Relaxed structures from a DFT study of a free-standing (001) film of 6 cation layers cut from antipolar orthorhombic (Pbca) HfO2; indexed on a 10.0 × 5.2 × 5.0 Å cell, with 2 HF taken up on each face per 52 Å² cell

They can include metastable forms, forms that only their symmetry keeps from distorting, and reference structures, such as a clean host or a free molecule. Many lattices were held, and may come from another functional. Learned potentials proposed many of the starting structures, and made any amorphous part.

A film (4 F, 4 H, 24 Hf and 48 O atoms), relaxed in r2SCAN+rVV10:
80
Lattice="5.2154 0 0 0 9.9764 0 0 0 32" pbc="T T F"
F 4.724 0.488 7.018
H 2.026 1.517 7.021
H 4.636 3.469 7.022
F 2.11 4.493 7.018
O 1.775 1.834 7.895
O 4.382 3.15 7.895
Hf 5.031 1.288 8.731
Hf 2.422 3.697 8.731
O 1.138 5.039 9.676
O 3.643 5.086 9.746
O 1.036 9.874 9.746
O 3.746 9.922 9.676
O 1.079 2.499 10.136
O 3.687 2.486 10.136
Hf 2.403 0.978 10.85
Hf 5.01 4.006 10.85
Hf 2.376 6.078 11.013
Hf 4.984 8.882 11.012
O 0.581 7.083 11.542
O 3.189 7.877 11.541
O 3.957 0.244 12.225
O 1.349 4.739 12.225
O 3.836 5.218 12.251
O 1.228 9.742 12.25
O 1.952 2.079 12.803
O 4.56 2.904 12.802
Hf 0.186 1.206 13.503
Hf 2.794 3.777 13.503
Hf 0.166 6.137 13.457
Hf 2.774 8.822 13.457
O 1.945 7.073 14.082
O 4.553 7.886 14.083
O 3.849 0.229 14.729
O 1.241 4.754 14.729
O 3.971 5.215 14.755
O 1.363 9.745 14.754
O 0.66 2.102 15.38
O 3.268 2.881 15.38
Hf 2.425 1.13 16.032
Hf 5.033 3.852 16.033
Hf 2.425 6.118 15.966
Hf 5.033 8.84 15.966
O 0.66 7.09 16.619
O 3.268 7.869 16.618
O 3.971 0.226 17.244
O 1.363 4.756 17.244
O 3.85 5.217 17.27
O 1.242 9.742 17.27
O 1.946 2.084 17.916
O 4.553 2.897 17.916
Hf 0.167 1.149 18.542
Hf 2.775 3.833 18.542
Hf 0.187 6.194 18.496
Hf 2.795 8.764 18.496
O 1.954 7.066 19.195
O 4.561 7.891 19.196
O 3.837 0.229 19.748
O 1.23 4.753 19.749
O 3.959 5.231 19.774
O 1.351 9.727 19.774
O 0.583 2.093 20.457
O 3.191 2.888 20.457
Hf 2.377 1.089 20.986
Hf 4.985 3.892 20.987
Hf 2.405 5.964 21.149
Hf 5.013 8.992 21.148
O 1.081 7.484 21.862
O 3.689 7.472 21.862
O 1.14 0.048 22.322
O 3.646 0.097 22.252
O 1.039 4.883 22.253
O 3.748 4.932 22.324
Hf 5.034 6.274 23.268
Hf 2.426 8.683 23.268
O 1.779 6.821 24.103
O 4.386 8.137 24.103
F 4.732 5.476 24.982
H 2.03 6.503 24.977
H 4.637 8.454 24.977
F 2.123 9.483 24.981
